Relaxed surfaces of Ba8CdCa7Mo8F56 (P1)

Miller indices refer to the conventional cell with roughly a = 11.1 Å, b = 12.3 Å, c = 11.3 Å, alpha = 103.9°, beta = 118.8°, gamma = 103.3°. A slab's termination, or an adsorbate's site, needn't be the most stable one. Unless it was free, the lattice is the bulk crystal's, which may come from another functional.

A (10-1) slab (16 Ba, 14 Ca, 2 Cd, 112 F and 16 Mo atoms, net moment 48 μB), relaxed in r2SCAN+U with the first 88 atoms held:
160
Lattice="11.4306 0 0 -5.7133 10.9269 0 0 0 34.7579" pbc="T T F"
Ba 1.136 7.128 12.318
Ba 6.855 7.123 12.325
F -1.379 8.348 12.355
F 4.35 8.355 12.363
F 1.048 2.579 12.724
F 6.766 2.583 12.724
Ba -1.467 3.805 12.753
Ba 4.254 3.818 12.758
F 0.733 0.076 13.526
F 6.44 0.086 13.524
F 3.319 1.17 13.583
F 9.038 1.169 13.601
F -2.545 6.092 13.748
F 3.165 6.107 13.75
Ca -1.314 10.141 13.896
Ca 4.407 10.138 13.906
F 0.3 5.27 13.954
F 6.016 5.279 13.965
Mo 1.556 1.7 14.507
Mo 7.268 1.705 14.51
F -0.228 8.127 14.7
F 5.486 8.114 14.725
F -2.992 8.823 14.703
F 2.732 8.83 14.727
F -0.174 2.653 15.208
F 5.536 2.66 15.197
F 2.587 3.363 15.183
F 8.299 3.364 15.195
Mo -1.957 7.168 15.393
Mo 3.751 7.16 15.409
F -0.708 10.744 15.938
Ca 0.912 4.68 16
Ca 6.62 4.681 16.006
F 5.011 10.729 15.95
F 2.148 0.628 16.152
F 7.86 0.641 16.161
F 1.965 6.645 16.292
F 7.709 6.632 16.308
F 4.567 5.527 16.375
F -1.129 5.55 16.378
Ba 1.055 9.28 17.144
F 4.26 8.015 17.21
F -1.462 8.053 17.177
Ba -4.653 9.265 17.158
F 1.006 2.898 17.548
F 6.678 2.899 17.548
Ba 4.172 1.667 17.582
Ba 9.901 1.664 17.582
F 0.643 5.393 18.345
F 6.363 5.407 18.342
F 3.256 4.338 18.433
F 8.948 4.312 18.417
F -2.625 10.31 18.58
F 3.101 10.301 18.563
Ca -1.395 6.265 18.719
Cd 4.336 6.268 18.728
F 0.233 0.206 18.787
F 5.939 0.204 18.787
Mo 1.483 3.788 19.335
Mo 7.181 3.778 19.332
F -3.066 7.584 19.537
F 2.666 7.561 19.516
F -0.304 8.282 19.526
F 5.435 8.303 19.54
F 2.515 2.13 20.029
F 8.219 2.122 20.013
F -0.247 2.822 20.013
F 5.456 2.818 20.025
Mo -2.031 9.239 20.225
Mo 3.685 9.229 20.213
Ca 0.834 0.803 20.829
Ca 6.55 0.797 20.829
F -0.793 5.67 20.763
F 4.921 5.667 20.753
F 2.05 4.846 20.996
F 7.772 4.847 20.981
F -3.795 9.776 21.144
F 1.908 9.758 21.114
F -1.205 10.86 21.208
F 4.506 10.851 21.198
Ba 0.979 7.128 21.973
Ba 6.69 7.133 21.966
F -1.527 8.361 22.011
F 4.176 8.354 22.002
F 0.89 2.588 22.371
F 6.602 2.584 22.371
Ba -1.622 3.823 22.406
Ba 4.087 3.81 22.401
F 0.956 2.659 7.768
F 6.894 2.639 7.863
Ba 4.437 1.607 8.29
Ba 10.02 1.613 8.313
F 3.343 4.238 8.387
F 9.093 4.366 8.549
F 0.564 5.322 8.518
F 6.207 5.263 8.611
F -2.293 10.273 8.848
F 3.351 10.26 8.873
F 0.383 0.284 9.217
F 6.185 0.278 9.24
Cd -1.278 6.129 9.339
Mo 1.571 3.747 9.367
Ca 4.287 6.06 9.381
Mo 7.314 3.8 9.489
F -0.275 8.11 9.809
F 5.358 8.065 9.79
F -2.875 7.503 9.916
F 2.742 7.541 10.013
F 2.652 2.162 10.222
F -0.098 2.887 10.318
F 5.614 2.886 10.339
F 8.41 2.223 10.363
Mo -1.872 9.212 10.532
Mo 3.82 9.214 10.554
F 2.46 4.903 10.883
F 8.037 4.926 11.088
Ca 1.041 0.785 11.181
Ca 6.781 0.787 11.22
F -0.473 5.536 11.236
F 5.184 5.577 11.258
F -3.61 9.773 11.505
F -1.039 10.86 11.515
F 4.675 10.866 11.527
F 2.115 9.787 11.582
F 0.558 0.078 23.207
F 6.285 0.07 23.21
F 3.124 1.154 23.173
F 8.841 1.154 23.163
F -0.005 5.402 23.491
F 5.711 5.394 23.473
Ca -1.524 10.161 23.531
Ca 4.186 10.157 23.523
F -2.942 6.029 23.812
F 2.779 6.023 23.808
Mo 1.409 1.73 24.183
Mo 7.129 1.729 24.181
F -0.375 8.064 24.411
F 5.34 8.06 24.402
F 2.566 8.77 24.449
F -3.145 8.775 24.457
F 2.474 3.409 24.729
F 8.193 3.412 24.722
F -0.141 2.879 24.926
F 5.582 2.879 24.927
Ca 6.631 4.886 25.337
Mo -2.063 7.195 25.33
Mo 3.651 7.192 25.324
Ca 0.911 4.881 25.351
F -0.899 10.684 25.501
F 4.807 10.677 25.495
F 1.856 0.7 25.882
F 7.581 0.7 25.879
F -1.001 5.668 26.161
F 4.719 5.669 26.153
F 1.884 6.695 26.305
F 7.598 6.698 26.307
Ba -4.848 9.361 26.434
Ba 0.875 9.363 26.435
F -1.512 8.319 26.933
F 4.195 8.318 26.928

A (10-1) slab (16 Ba, 14 Ca, 2 Cd, 112 F and 16 Mo atoms, net moment 48 μB), relaxed in r2SCAN+U with the first 88 atoms held:
160
Lattice="11.4306 0 0 -5.7133 10.9269 0 0 0 34.7348" pbc="T T F"
Ba -4.499 9.275 12.321
Ba 1.223 9.26 12.335
F -1.294 8.01 12.387
F 4.414 8.048 12.354
F 1.124 2.894 12.724
F 6.882 2.893 12.724
Ba 4.347 1.659 12.758
Ba 10.048 1.662 12.758
F 0.809 5.402 13.518
F 6.519 5.388 13.521
F 3.394 4.307 13.593
F 9.132 4.333 13.61
F -2.454 10.295 13.74
F 3.252 10.305 13.756
Cd -1.218 6.262 13.905
Ca 4.481 6.26 13.895
F 0.385 0.199 13.964
F 6.11 0.2 13.964
Mo 1.627 3.773 14.508
Mo 7.36 3.782 14.512
F -2.888 7.556 14.693
F 2.81 7.579 14.714
F -0.119 8.297 14.717
F 5.573 8.277 14.703
F 2.664 2.117 15.189
F 8.391 2.125 15.205
F -0.098 2.813 15.202
F 5.629 2.817 15.19
Mo -1.869 9.224 15.389
Mo 3.845 9.234 15.402
F -0.634 5.662 15.93
F 5.084 5.665 15.939
Ca 0.996 0.792 16.005
Ca 6.711 0.798 16.005
F 2.218 4.842 16.157
F 7.926 4.841 16.173
F -3.646 9.753 16.291
F 2.081 9.771 16.32
F -1.048 10.846 16.374
F 4.671 10.855 16.385
Ba 1.136 7.128 17.142
Ba 6.855 7.123 17.149
F -1.379 8.348 17.179
F 4.35 8.355 17.187
F 1.048 2.579 17.548
F 6.766 2.583 17.548
Ba -1.467 3.805 17.577
Ba 4.254 3.818 17.582
F 0.733 0.076 18.35
F 6.44 0.086 18.348
F 3.319 1.17 18.407
F 9.038 1.169 18.425
F -2.545 6.092 18.572
F 3.165 6.107 18.574
Ca -1.314 10.141 18.72
Ca 4.407 10.138 18.73
F 0.3 5.27 18.778
F 6.016 5.279 18.789
Mo 1.556 1.7 19.331
Mo 7.268 1.705 19.334
F -0.228 8.127 19.524
F 5.486 8.114 19.549
F -2.992 8.823 19.527
F 2.732 8.83 19.551
F -0.174 2.653 20.032
F 5.536 2.66 20.021
F 2.587 3.363 20.007
F 8.299 3.364 20.019
Mo -1.957 7.168 20.217
Mo 3.751 7.16 20.233
Ca 0.912 4.68 20.824
Ca 6.62 4.681 20.83
F -0.708 10.744 20.762
F 5.011 10.729 20.774
F 2.148 0.628 20.976
F 7.86 0.641 20.985
F 1.965 6.645 21.116
F 7.709 6.632 21.132
F 4.567 5.527 21.199
F -1.129 5.55 21.202
F 4.26 8.015 22.034
F -1.462 8.053 22.001
Ba -4.653 9.265 21.982
Ba 1.055 9.28 21.968
Ba 4.172 1.667 22.406
Ba 9.901 1.664 22.406
F 1.006 2.898 22.372
F 6.678 2.899 22.372
F 1.137 2.849 7.811
F 6.811 2.834 7.791
Ba -1.26 3.894 8.296
Ba 4.433 3.883 8.298
F 3.437 1.21 8.449
F 9.146 1.231 8.415
F 0.598 0.198 8.578
F 6.331 0.181 8.57
F -2.252 6.166 8.846
F 3.457 6.158 8.842
F 0.512 5.215 9.231
F 6.217 5.197 9.222
Mo 1.665 1.717 9.419
Mo 7.378 1.722 9.397
Ca -1.289 10.318 9.376
Ca 4.398 10.342 9.379
F -0.247 8.316 9.84
F 5.451 8.338 9.797
F -2.861 8.869 10.012
F 2.836 8.868 9.999
F -0.026 2.595 10.325
F 5.693 2.584 10.33
F 2.749 3.297 10.292
F 8.46 3.306 10.263
Mo 3.902 7.188 10.541
Mo -1.817 7.175 10.559
F 2.517 0.557 10.95
F 8.254 0.561 10.916
Ca 1.124 4.69 11.203
Ca 6.841 4.687 11.196
F -0.402 10.84 11.248
F 5.308 10.856 11.244
F -0.981 5.507 11.512
F 4.752 5.534 11.515
F 7.874 6.622 11.531
F 2.192 6.608 11.556
F 8.916 4.332 23.175
F 3.212 4.355 23.173
F 0.641 5.402 23.211
F 6.364 5.423 23.204
F 0.113 0.107 23.472
F 5.804 0.095 23.492
Ca -1.445 6.253 23.525
Cd 4.269 6.258 23.503
F -2.847 10.38 23.815
F 2.903 10.392 23.753
Mo 1.502 3.758 24.188
Mo 7.199 3.759 24.18
F 2.661 7.648 24.4
F -0.292 8.352 24.396
F 5.461 8.408 24.405
F -3.057 7.637 24.458
F 2.569 2.077 24.73
F 8.257 2.077 24.729
F -0.047 2.606 24.921
F 5.641 2.625 24.927
Ca 1.005 0.601 25.349
Mo -1.974 9.216 25.333
Mo 3.739 9.23 25.288
Ca 6.684 0.626 25.365
F -0.823 5.739 25.497
F 4.836 5.745 25.474
F 1.928 4.763 25.905
F 7.623 4.788 25.886
F 4.793 10.753 26.136
F -0.934 10.758 26.167
F -3.743 9.709 26.315
F 1.957 9.718 26.25
Ba 0.976 7.05 26.409
Ba 6.642 7.061 26.407
F -1.4 8.103 26.933
F 4.257 8.1 26.901

A (011) slab (16 Ba, 14 Ca, 2 Cd, 112 F and 16 Mo atoms, net moment 48 μB), relaxed in r2SCAN+U with the first 76 atoms held:
160
Lattice="11.1322 0 0 -2.5836 18.4454 0 0 0 29.7959" pbc="T T F"
F 1.294 0.176 12.193
F 2.095 4.746 12.256
Ca 9.233 11.044 12.322
F 5.557 8.698 12.352
F -1.772 13.322 12.363
F 0.212 2.672 12.488
F 1.379 11.906 12.53
Ba 3.311 7.241 12.561
F 1.705 18.224 12.588
Ba 7.462 3.976 12.816
F 5.223 16.05 12.825
Mo 7.276 7.811 13.033
F 7.154 11.089 13.089
Mo 0.296 4.59 13.233
Ca 3.461 3.11 13.264
F -0.29 15.792 13.307
F 8.462 1.638 13.413
F 5.534 2.361 13.445
F 2.318 15.504 13.39
F 9.07 6.915 13.472
Ca 10.531 0.884 13.599
F 0.552 6.645 13.556
Mo -0.021 17.844 13.63
F 4.22 11.349 13.768
Mo 4.115 14.618 13.829
Ba 6.538 0.027 14.04
F 6.163 6.385 14.039
F 9.706 4.202 14.278
Ba 8.09 15.191 14.303
F 2.658 1.317 14.376
F -1.12 10.498 14.359
F 2.024 9.149 14.502
F 5.84 13.735 14.504
Cd 2.174 11.398 14.551
F -1.819 17.69 14.608
F 1.561 3.812 14.672
F 0.249 12.944 14.77
F 7.539 8.728 14.898
F 6.702 17.705 14.911
F 2.85 13.479 15.013
F 4.152 4.178 15.123
F 4.932 8.735 15.18
F 8.407 12.675 15.295
Ca 0.954 15.027 15.252
F 1.088 17.305 15.293
F 3.032 6.676 15.411
F 4.204 15.903 15.436
F 7.134 3.783 15.516
Ba 6.155 11.229 15.498
F 10.677 1.592 15.767
Ba -0.834 7.959 15.762
Mo -0.994 11.794 15.953
F -1.117 15.07 16.028
F 5.158 1.341 16.235
Ca 6.301 7.098 16.201
Mo 3.137 8.593 16.164
F 7.774 1.08 16.345
F 0.177 5.623 16.341
F 8.373 6.344 16.394
F 0.822 10.92 16.369
Ca 2.251 4.878 16.529
F 3.427 10.634 16.514
Mo 5.413 3.395 16.563
F 7.081 15.335 16.703
Mo 9.562 0.168 16.778
Ba 9.383 4.006 16.969
F 9.04 10.367 16.976
Ba 2.386 0.741 17.226
F 1.416 8.212 17.214
F 5.492 5.312 17.314
F 1.76 14.509 17.293
F 4.885 13.106 17.44
F -2.431 17.714 17.43
F 3.614 3.236 17.538
Ca 5.009 15.383 17.478
F 4.401 7.809 17.6
F 9.7 3.904 8.435
F 4.533 2.317 8.602
F 7.43 1.31 8.746
F 5.959 4.759 8.833
Cd 7.718 3.499 8.94
F 10.384 0.731 9.305
F 1.938 0.734 9.42
F 2.711 4.484 9.371
F 6.655 14.303 9.373
F 5.862 17.099 9.645
Ba 0.624 3 9.742
F -1.214 14.077 9.744
Ba 4.492 0.062 9.964
Mo 4.527 3.776 9.992
F 2.594 11.497 10.124
F 2.945 15.85 10.191
Mo 8.572 0.572 10.292
Ca -1.935 17.593 10.291
F 0.091 16.683 10.447
F 1.093 8.278 10.519
F 7.819 11.777 10.516
F -0.403 11.197 10.614
Ca 5.064 15.332 10.648
F 6.3 2.966 10.675
Mo 8.143 13.811 10.713
F 8.925 2.599 10.769
F 3.381 2.441 11.137
Mo 1.329 10.304 11.183
Ba 0.956 14.354 11.156
F 6.831 0.163 11.34
F 8.336 15.781 11.338
Ba 5.201 11.314 11.439
F -0.662 5.217 11.499
F 7.401 6.469 11.502
Ca -0.788 7.468 11.65
F 7.287 18.265 11.729
F 4.636 4.897 11.821
F 8.563 8.923 11.795
F 3.147 9.575 11.801
F 6.418 13.756 11.851
F 3.817 13.7 11.953
F -0.007 9.363 12.482
F 3.122 17.06 17.314
F -0.683 12.721 17.824
F 7.835 12.668 17.941
F -0.012 16.833 17.949
F 1.085 3.072 17.951
F 5.682 17.506 18.009
Ca 6.48 0.514 18.146
F 6.952 8.145 18.078
F 9.458 1.51 18.308
F 6.37 2.766 18.299
Ba -2.085 15.11 18.35
F 10.009 7.818 18.46
F 5.908 10.643 18.467
Ba 2.18 12.052 18.626
Mo 1.792 16.123 18.625
F 2.299 5.549 18.655
F -0.599 4.968 19.125
F 7.96 5.379 19.094
Ca 9.199 11.108 19.143
Mo 6.112 12.616 19.085
F 3.536 15.268 19.212
F 6.434 14.65 19.277
F 2.009 18.159 19.268
F 3.03 9.729 19.37
Mo 8.269 7.426 19.514
Ca 5.055 8.82 19.511
F 0.182 10.572 19.592
F 0.506 14.96 19.689
Mo 1.186 4.169 19.793
Ba 1.217 7.892 19.835
Ba 5.116 4.96 20.08
F 8.37 9.353 20.135
F 4.337 12.36 20.056
F 3.014 3.49 20.418
F 3.771 7.227 20.385
F 7.608 12.141 20.421
F 6.465 7.259 20.514
F -0.198 3.142 20.934
Ca 9.175 4.538 20.931
F 9.439 6.74 21.06
F 1.103 5.618 21.204
F 7.126 4.098 21.392

A (02-1) slab (16 Ba, 14 Ca, 2 Cd, 112 F and 16 Mo atoms, net moment 48 μB), relaxed in r2SCAN+U with the first 76 atoms held:
160
Lattice="11.1322 0 0 2.5716 18.4435 0 0 0 29.803" pbc="T T F"
F 5.428 5.055 12.195
F 6.251 0.52 12.275
Ca 4.823 12.632 12.329
F 4.949 10.355 12.359
F 12.278 14.982 12.355
F 4.309 2.565 12.471
F 8.063 11.753 12.509
F 8.427 5.464 12.575
Ba 10.033 16.445 12.575
Ba 0.452 1.26 12.829
F 11.946 7.625 12.822
Mo 2.868 15.864 13.037
F 2.748 12.589 13.096
Mo 4.435 0.658 13.233
Cd 7.603 2.113 13.273
F 6.428 7.87 13.317
F 1.451 3.601 13.414
F 9.039 8.164 13.393
F 9.649 2.875 13.46
F 4.666 16.75 13.477
Ca 3.53 4.347 13.6
Mo 6.705 5.818 13.628
F 7.28 17.05 13.558
Mo 10.837 9.052 13.831
F 10.945 12.324 13.769
Ba 10.661 5.22 14.042
F 12.886 17.29 14.042
F 2.704 1.023 14.271
Ba 3.681 8.473 14.309
F 6.808 3.891 14.36
F 5.604 13.163 14.379
F 1.431 9.933 14.505
Ca 8.873 12.283 14.546
F 8.734 14.56 14.509
F 4.917 5.959 14.627
F 5.678 1.444 14.683
F 6.973 10.736 14.807
F 2.301 5.986 14.909
F 3.123 14.943 14.901
F 9.569 10.192 15.002
F 8.279 1.052 15.121
F 11.642 14.943 15.184
F 7.82 6.358 15.288
Ca 7.674 8.639 15.258
F 3.988 10.984 15.307
F 10.933 7.768 15.441
F 9.76 17.012 15.426
F 11.269 1.462 15.518
Ba 1.738 12.445 15.498
F 3.657 3.629 15.762
Ba 5.883 15.715 15.767
F 5.604 8.591 16.034
Mo 5.709 11.874 15.984
F 9.284 3.896 16.245
Mo 9.848 15.095 16.17
Ca 13.01 16.575 16.205
F 0.757 4.178 16.33
F 6.884 18.053 16.339
F 7.504 12.77 16.413
F 3.95 17.329 16.39
Ca 6.383 0.362 16.528
F 10.111 13.041 16.49
Mo 9.544 1.844 16.562
F 2.677 8.346 16.714
Mo 2.555 5.061 16.772
Ba 2.387 1.22 16.967
F 4.596 13.293 17.01
Ba 6.525 4.492 17.234
F 8.128 15.481 17.22
F 8.486 9.167 17.297
F 12.205 18.369 17.309
F 11.611 10.569 17.435
F 7.747 1.998 17.538
F 4.276 5.945 17.454
Ca 11.736 8.295 17.483
F 11.114 15.871 17.608
F 2.71 1.352 8.408
F 8.703 2.87 8.614
F 11.522 3.986 8.744
F 10.028 0.396 8.852
Ca 0.661 1.784 8.871
F 3.372 4.503 9.289
F 6.817 0.719 9.394
F 6.072 4.468 9.426
F 2.238 9.386 9.372
Ba 4.722 2.206 9.727
F 1.472 6.598 9.662
F 5.507 9.612 9.742
Mo 8.645 1.403 10.01
Ba 8.624 5.139 9.968
F 9.322 12.207 10.115
F 9.663 7.82 10.19
Mo 1.566 4.673 10.288
Ca 4.782 6.066 10.288
F 6.808 6.976 10.428
F 3.404 11.9 10.523
F 7.823 15.406 10.537
Ca 11.777 8.358 10.648
F 6.294 12.526 10.591
F 10.428 2.211 10.673
F 1.866 2.624 10.71
Mo 3.73 9.867 10.712
F 7.534 2.773 11.177
Ba 7.67 9.295 11.156
Mo 8.04 13.373 11.181
F 10.961 5.067 11.344
F 3.936 7.893 11.33
Ba 11.922 12.369 11.449
F 3.495 0.014 11.492
F 3.008 17.21 11.509
F 2.879 5.396 11.723
Ca 5.938 16.208 11.66
F 8.778 0.26 11.81
F 4.154 14.752 11.8
F 2.005 9.921 11.852
F 9.845 14.085 11.855
F 10.53 9.976 11.959
F 6.713 14.307 12.498
F 9.845 6.614 17.319
F 6.033 10.928 17.842
F 3.42 11.011 17.946
F 5.218 2.169 17.959
F 1.273 6.176 18.013
F 6.711 6.844 17.962
F 2.525 15.517 18.074
Ca 10.624 4.716 18.154
F 10.503 2.463 18.298
F 2.416 3.714 18.298
Ba 4.638 8.57 18.364
F 12.579 13.034 18.441
F 5.587 15.863 18.451
Mo 8.52 7.553 18.632
Ba 8.862 11.614 18.645
F 9.002 18.131 18.657
F 3.541 0.263 19.123
Mo 1.692 11.074 19.078
F 3.538 18.267 19.099
F 10.264 8.41 19.217
Cd 4.777 12.537 19.159
F 8.739 5.522 19.281
F 2.026 9.045 19.286
F 9.703 13.943 19.379
Ca 11.743 14.842 19.512
Mo 3.847 16.219 19.508
F 6.836 13.077 19.599
F 7.245 8.728 19.695
Mo 5.322 1.069 19.796
Ba 7.904 15.799 19.837
F 11.046 11.327 20.044
Ba 9.258 0.252 20.078
F 3.953 14.289 20.134
F 7.156 1.735 20.419
F 3.192 11.57 20.416
F 10.469 16.444 20.387
F 13.173 16.382 20.512
Ca 2.188 0.663 20.936
F 3.929 2.086 20.935
F 5.035 16.9 21.047
F 7.8 18.064 21.209
F 11.27 1.099 21.397

A (01-1) slab (16 Ba, 14 Ca, 2 Cd, 112 F and 16 Mo atoms, net moment 48 μB), relaxed in r2SCAN+U with the first 98 atoms held:
160
Lattice="11.1322 0 0 -2.8575 11.9966 0 0 0 34.2967" pbc="T T F"
Ba 4.595 2.021 12.183
F -0.146 5.51 12.2
F 0.814 8.504 12.207
F 2.84 6.041 12.347
F 9.83 0.191 12.417
F -2.093 9.253 12.442
Mo -0.295 10.242 12.389
F 6.428 8.96 12.518
F 1.431 11.34 12.546
F 6.846 0.652 12.731
F 10.362 2.751 12.822
F 1.836 3.025 12.757
Mo 8.566 1.759 12.886
F 5.428 5.955 12.917
F -1.563 11.809 12.852
F 8.427 6.498 13.049
F 7.453 3.5 13.087
Ba 3.681 9.971 13.089
Mo 6.705 7.322 13.794
Ca 7.674 10.58 13.836
F 4.309 3.919 14.377
Ba -0.471 7.003 14.447
F -0.2 9.91 14.421
Ca 3.53 6.025 14.489
F 5.604 10.918 14.536
F 4.917 7.934 14.596
F 1.451 5.284 14.692
F 3.337 1.332 14.79
F 2.301 8.096 14.829
F 8.856 1.839 14.955
F 7.82 8.605 14.977
F 9.649 4.673 15.087
F 6.251 2.04 15.205
F 2.677 11.036 15.249
Ba 0.452 2.956 15.327
Cd 7.603 3.917 15.297
F 0.212 0.041 15.355
F 6.808 6 15.375
Ca 0.604 11.368 15.945
Mo 4.435 2.628 15.974
F 2.704 3.455 16.7
F 3.657 6.457 16.726
Ba 4.604 11.986 16.699
F 5.678 4.024 16.854
Mo 2.555 8.2 16.906
F -1.297 10.137 16.923
F 9.284 6.926 17.017
F 0.757 7.214 16.952
F 4.276 9.305 17.069
F 6.849 10.602 17.223
F 2.095 0.697 17.337
F 4.709 0.998 17.261
F 8.279 3.896 17.428
F 1.294 9.771 17.374
Mo -2.561 11.705 17.386
F 10.315 1.444 17.566
F 0.137 4.447 17.573
Ba 6.525 7.93 17.588
Mo 9.544 5.291 18.297
Ca -0.607 8.541 18.35
F 7.189 1.879 18.908
F 2.634 7.862 18.937
Ca 6.383 3.983 18.992
Ba 2.387 4.945 18.956
F 8.451 8.878 19.04
F 7.747 5.903 19.073
F 4.313 3.233 19.195
F 5.139 6.044 19.338
F 3.305 11.288 19.309
F -0.481 6.569 19.49
F -2.306 11.815 19.463
F 1.378 2.627 19.594
F 6.213 11.953 19.71
Ba 3.311 0.915 19.841
Ca 10.439 1.879 19.801
F 5.516 8.976 19.757
F 9.633 3.984 19.887
F 0.175 10.007 19.878
Mo 7.276 0.571 20.496
Ca 3.443 9.321 20.455
F 5.557 1.421 21.223
F 6.517 4.415 21.23
Ba 7.441 9.928 21.206
F 8.543 1.952 21.37
Mo 5.408 6.153 21.412
F 1.544 8.099 21.44
F 0.999 4.871 21.541
F 3.61 5.164 21.464
F 7.134 7.251 21.569
F -1.441 8.56 21.754
F 2.075 10.658 21.845
F 4.682 10.933 21.78
F -0.001 1.866 21.94
F 4.14 7.72 21.875
Mo 0.28 9.667 21.909
F 2.998 2.409 22.072
Ba 9.384 5.882 22.112
F -0.833 11.407 22.11
F 7.462 2.042 8.004
F 4.624 2.322 7.959
F 3.759 11.157 8.158
F 2.209 8.598 8.266
Mo 6.175 3.575 8.437
F 5.649 8.91 8.424
F 7.83 4.732 8.504
F 4.948 5.19 8.549
Ba 1.235 11.989 8.822
Mo 3.853 9.401 9.248
Ca 8.079 0.5 9.452
F 10.377 0.007 9.764
F -1.376 7.467 9.895
F 1.495 6.052 9.977
Ca 0.757 8.086 9.973
Ba 7.655 9.084 10.086
F 5.914 0.949 10.178
F -0.487 10.18 10.277
F 0.329 3.395 10.384
F 2.214 10.017 10.356
F 6.168 3.861 10.457
F 5.11 10.477 10.529
F 2.623 1.053 10.605
F 6.828 6.755 10.608
Ca 4.777 5.852 10.683
F 3.915 7.915 10.656
F 3.439 3.983 10.793
Ba 8.81 5.02 10.848
F 8.6 2.145 10.852
Ca 0.466 1.348 11.272
Mo 1.586 4.644 11.458
Mo 1.26 3.248 22.831
Ca 2.381 6.555 23.022
Ba 5.162 2.9 23.435
F 5.364 5.777 23.449
F -0.591 3.908 23.503
Ca 9.188 2.05 23.606
F 7.153 11.971 23.574
F 7.126 1.155 23.683
F 0.226 6.846 23.686
F 7.813 4.053 23.831
F 6.014 9.422 23.764
F 2.52 4.5 23.902
F -2.219 9.892 23.925
F 0.49 9.709 24.018
F 8.069 6.964 24.117
Ba 3.46 10.808 24.202
F 1.346 1.828 24.312
Cd -0.752 11.809 24.327
F 4.192 0.427 24.394
F 3.603 7.908 24.532
Ca 5.909 7.415 24.85
Mo 7.273 10.524 25.014
Ba -1.234 7.925 25.464
F 9.018 2.715 25.739
F 6.142 3.198 25.779
F 5.48 11.019 25.841
Mo 7.807 4.341 25.851
F -2.211 11.377 25.97
F 7.386 8.78 26.127
F 9.366 5.588 26.32
F 6.535 5.883 26.302

A (001) slab (16 Ba, 14 Ca, 2 Cd, 112 F and 16 Mo atoms, net moment 48 μB), relaxed in r2SCAN+U with the first 98 atoms held:
160
Lattice="11.1322 0 0 2.8456 11.9976 0 0 0 34.4166" pbc="T T F"
Ba 3.311 6.024 12.249
F 9.706 2.533 12.26
F 13.523 11.526 12.282
F 1.561 2.001 12.413
F 8.543 7.857 12.477
Mo 12.408 9.789 12.467
F 10.62 10.796 12.536
F 2.998 8.687 12.596
F 8.004 11.078 12.568
F 11.684 5.017 12.825
F 5.557 7.397 12.779
F 9.07 5.293 12.884
Mo 7.276 6.29 12.94
F 11.131 8.23 12.917
F 4.152 2.099 12.985
F 7.134 1.562 13.135
F 6.163 4.554 13.119
Ba 5.232 10.07 13.138
Mo 5.413 0.712 13.858
Ca 9.233 9.458 13.901
Ba 9.383 1.046 14.511
F 3.032 4.137 14.458
F 12.511 10.108 14.504
F 3.614 0.096 14.631
Ca 2.251 2.022 14.554
F 7.154 9.122 14.592
F 11.309 2.763 14.755
F 2.024 6.739 14.876
F 3.855 11.952 14.889
F 7.539 6.178 15.015
F 9.36 11.425 15.051
F 8.373 3.367 15.153
F 4.932 6.046 15.264
F 4.22 9.016 15.312
Ca 6.301 4.119 15.354
Ba 10.298 5.084 15.392
F 10.012 7.985 15.411
F 5.492 2.016 15.451
Cd 2.174 8.676 16.019
Mo 3.137 5.441 16.052
F 2.377 1.58 16.788
F 1.416 4.594 16.783
Ba 6.155 8.065 16.761
F 4.401 4.054 16.922
F 10.605 0.827 17.014
F 11.381 9.917 16.965
Mo 4.115 11.838 16.963
F 7.997 1.12 17.082
F 5.84 10.737 17.12
F 8.407 9.426 17.291
F 3.427 7.049 17.357
F 11.954 7.369 17.37
Mo 10.139 8.336 17.434
F 2.85 10.265 17.439
F 6.997 4.132 17.494
F 9.991 3.593 17.645
F 9.04 6.591 17.629
Ba 5.245 0.108 17.657
Mo 8.266 2.751 18.368
Ca 12.086 11.498 18.405
F 1.359 0.174 18.994
Ba 1.109 3.099 19.032
F 5.915 6.165 18.972
F 6.468 2.139 19.146
Ca 5.102 4.062 19.067
F 10.016 11.157 19.102
F 3.033 4.811 19.274
F 3.857 2.003 19.417
F 4.885 8.752 19.373
F 10.412 8.229 19.508
F 9.374 1.468 19.555
F 11.237 5.425 19.655
F 7.798 8.088 19.785
F 7.081 11.057 19.821
Ca 9.164 6.167 19.864
Ba 2.033 7.142 19.896
F 12.892 10.049 19.932
F 8.361 4.06 19.957
Ca 5.009 10.72 20.52
Mo 5.999 7.474 20.561
F 5.248 3.619 21.304
F 4.277 6.624 21.283
Ba 9.014 10.114 21.271
F 7.264 6.091 21.435
Mo 4.133 1.883 21.49
F 3.114 11.948 21.499
F 5.856 0.78 21.618
F 2.345 2.889 21.558
F 10.861 3.171 21.59
F 6.255 9.107 21.847
F 11.26 11.488 21.801
F 2.856 0.323 21.939
F 3.641 9.384 21.906
F 9.855 6.189 22.007
Mo 12.979 10.38 21.962
F 11.866 8.645 22.142
Ba 8.089 2.164 22.16
F 1.705 5.653 22.157
F 3.336 5.715 8.019
F 6.171 6.003 8.06
F 5.323 8.888 8.22
F 3.784 11.461 8.339
Mo 4.89 4.467 8.499
F 7.22 11.137 8.499
F 3.666 2.85 8.613
F 6.551 3.318 8.569
Ba 2.802 8.04 8.889
Mo 5.422 10.642 9.316
Ca 6.791 7.546 9.506
F 9.092 8.044 9.823
F 8.48 0.578 9.969
F 11.357 1.988 10.045
Ca 13.456 11.954 10.05
F 4.627 7.085 10.233
Ba 9.23 10.952 10.16
F 10.182 4.647 10.448
F 12.21 9.862 10.357
F 3.78 10.02 10.415
F 4.884 4.18 10.518
F 6.678 9.559 10.592
F 2.641 0.119 10.737
F 5.549 1.288 10.674
Ca 3.497 2.188 10.747
F 12.465 6.984 10.669
Ba 7.523 3.029 10.917
F 2.161 4.06 10.862
F 7.329 5.91 10.905
Ca 10.307 6.696 11.335
Mo 11.44 3.4 11.524
Mo 11.101 4.787 22.894
Ca 1.104 1.496 23.085
F 4.078 2.273 23.522
F 9.247 4.122 23.55
Ba 3.878 5.149 23.498
Ca 7.905 5.985 23.68
F 5.856 6.888 23.747
F 8.765 8.053 23.697
F 10.078 1.196 23.752
F 7.555 10.621 23.827
F 6.513 3.992 23.887
F 1.219 3.538 23.975
F 10.46 10.162 23.989
F 13.167 10.321 24.075
F 6.774 1.092 24.167
Ba 5.033 9.218 24.27
F 11.182 6.193 24.378
Ca 11.926 8.225 24.373
F 2.926 7.606 24.454
F 2.382 0.155 24.608
Cd 4.603 0.617 24.887
Mo 8.823 9.544 25.101
Ba 8.592 0.13 25.523
F 4.841 4.838 25.841
F 7.721 5.293 25.806
Mo 6.493 3.679 25.902
F 7.038 9.017 25.922
F 10.469 8.74 26.078
F 8.905 11.303 26.187
F 5.197 2.139 26.323
F 8.044 2.441 26.409
